Relaxed structures from a DFT study of gaseous HfCl(NMe2)3; name: chlorotris(dimethylamido)hafnium

They can include metastable forms and fragments. An ion may have rearranged or come apart. Learned potentials proposed many of the starting structures.

The cation of HfCl(NMe2)3 (6 C, 1 Cl, 18 H, 1 Hf and 3 N atoms, charge +1, doublet), relaxed in ωB97X-D3(BJ):
29
pbc="F F F"
Hf 0.711 0.347 -0.571
Cl 2.842 1.113 -1.195
C 1.117 -2.451 -1.93
N 0.306 -1.497 -1.185
C -1.044 -1.963 -0.889
H 0.649 -2.691 -2.9
H 2.117 -2.033 -2.125
H 1.236 -3.391 -1.365
H -1.599 -1.206 -0.302
H -1.022 -2.889 -0.289
H -1.621 -2.157 -1.809
C -0.346 2.955 -0.392
N -0.811 1.613 -0.752
C -2.191 1.587 -1.208
H -0.933 3.373 0.444
H 0.715 2.934 -0.067
H -0.4 3.652 -1.245
H -2.483 0.569 -1.506
H -2.328 2.247 -2.082
H -2.879 1.929 -0.414
C -0.302 0.047 2.52
N 0.815 -0.043 1.615
C 2.06 -0.478 2.203
H -1.19 0.438 2.007
H -0.519 -0.953 2.939
H -0.045 0.703 3.371
H 2.84 -0.594 1.439
H 2.394 0.271 2.946
H 1.912 -1.431 2.741

The anion of HfCl(NMe2)3 (6 C, 1 Cl, 18 H, 1 Hf and 3 N atoms, charge -1, doublet), relaxed in ωB97X-D3(BJ):
29
pbc="F F F"
Hf 0.334 -0.069 0.873
Cl 0.986 0.554 3.237
C 1.698 2.438 -0.746
N 1.709 1.21 -0.012
C 3.03 0.703 0.258
H 0.66 2.773 -0.909
H 2.176 2.342 -1.749
H 2.234 3.259 -0.217
H 3.642 1.394 0.877
H 2.965 -0.248 0.831
H 3.605 0.472 -0.667
C -0.816 -2.367 -0.899
N 0.111 -1.261 -0.857
C 0.91 -1.218 -2.055
H -1.511 -2.295 -1.768
H -1.431 -2.392 0.015
H -0.303 -3.352 -0.985
H 0.281 -1.135 -2.973
H 1.532 -2.134 -2.188
H 1.586 -0.35 -2.034
C -2.671 0.339 0.15
N -1.734 0.082 1.216
C -2.401 0.019 2.495
H -3.455 -0.449 0.081
H -2.152 0.371 -0.821
H -3.208 1.307 0.281
H -3.174 -0.783 2.522
H -2.924 0.97 2.743
H -1.68 -0.178 3.302
